Relaxed crystal structures

NaAgCl4 (P21/c), relaxed in r2SCAN+rVV10:
{"group": "P2_1/c", "cell": {"a": 6.614, "b": 4.043, "c": 12.846, "beta": 122.64}, "sites": [["Na", "2a", 0, 0, 0], ["Ag", "2d", 0.5, 0, 0.5], ["Cl", "4e", 0.0837, 0.002, 0.381], ["Cl", "4e", 0.4925, 0.6461, 0.6412]]}

NaAg4F5 (I4/m), relaxed in r2SCAN+rVV10:
{"group": "I4/m", "cell": {"a": 7.558, "c": 4.68}, "sites": [["Na", "2a", 0, 0, 0], ["Ag", "8h", 0.1781, 0.4457, 0], ["F", "2b", 0, 0, 0.5], ["F", "8h", 0.1461, 0.7482, 0]]}

NaAg4F5 (I4/m), relaxed in r2SCAN:
{"group": "I4/m", "cell": {"a": 7.597, "c": 4.751}, "sites": [["Na", "2a", 0, 0, 0], ["Ag", "8h", 0.1784, 0.4426, 0], ["F", "2b", 0, 0, 0.5], ["F", "8h", 0.1433, 0.7447, 0]]}

RbNa2Ag3P2 (R-3m), relaxed in r2SCAN+rVV10:
{"group": "R-3m", "cell": {"a": 5.67, "c": 20.02}, "sites": [["Rb", "3a", 0, 0, 0], ["Na", "6c", 0, 0, 0.4066], ["Ag", "9d", 0.5, 0, 0.5], ["P", "6c", 0, 0, 0.2581]]}

Na4AgCl5 (Immm), relaxed in r2SCAN+rVV10:
{"group": "Immm", "cell": {"a": 3.936, "b": 5.549, "c": 19.599}, "sites": [["Na", "4i", 0, 0, 0.1999], ["Na", "4i", 0, 0, 0.4011], ["Ag", "2a", 0, 0, 0], ["Cl", "2d", 0.5, 0, 0.5], ["Cl", "4j", 0.5, 0, 0.0995], ["Cl", "4j", 0.5, 0, 0.3003]]}

Na4AgCl5 (I4/m), relaxed in r2SCAN+rVV10:
{"group": "I4/m", "cell": {"a": 8.779, "c": 5.547}, "sites": [["Ag", "2a", 0, 0, 0], ["Na", "8h", 0.201, 0.3987, 0], ["Cl", "2b", 0, 0, 0.5], ["Cl", "8h", 0.0997, 0.6996, 0]]}

NaAgF4 (I4/mcm), relaxed in r2SCAN+rVV10:
{"group": "I4/mcm", "cell": {"a": 5.446, "c": 10.386}, "sites": [["Na", "4a", 0, 0, 0.25], ["Ag", "4d", 0, 0.5, 0], ["F", "16l", 0.1809, 0.6809, 0.1279]]}

NaAg4F5 (I4/mmm), relaxed in r2SCAN+rVV10:
{"group": "I4/mmm", "cell": {"a": 3.406, "c": 24.145}, "sites": [["Na", "2a", 0, 0, 0], ["Ag", "4e", 0, 0, 0.1931], ["Ag", "4e", 0, 0, 0.3967], ["F", "2b", 0, 0, 0.5], ["F", "4e", 0, 0, 0.0913], ["F", "4e", 0, 0, 0.2941]]}
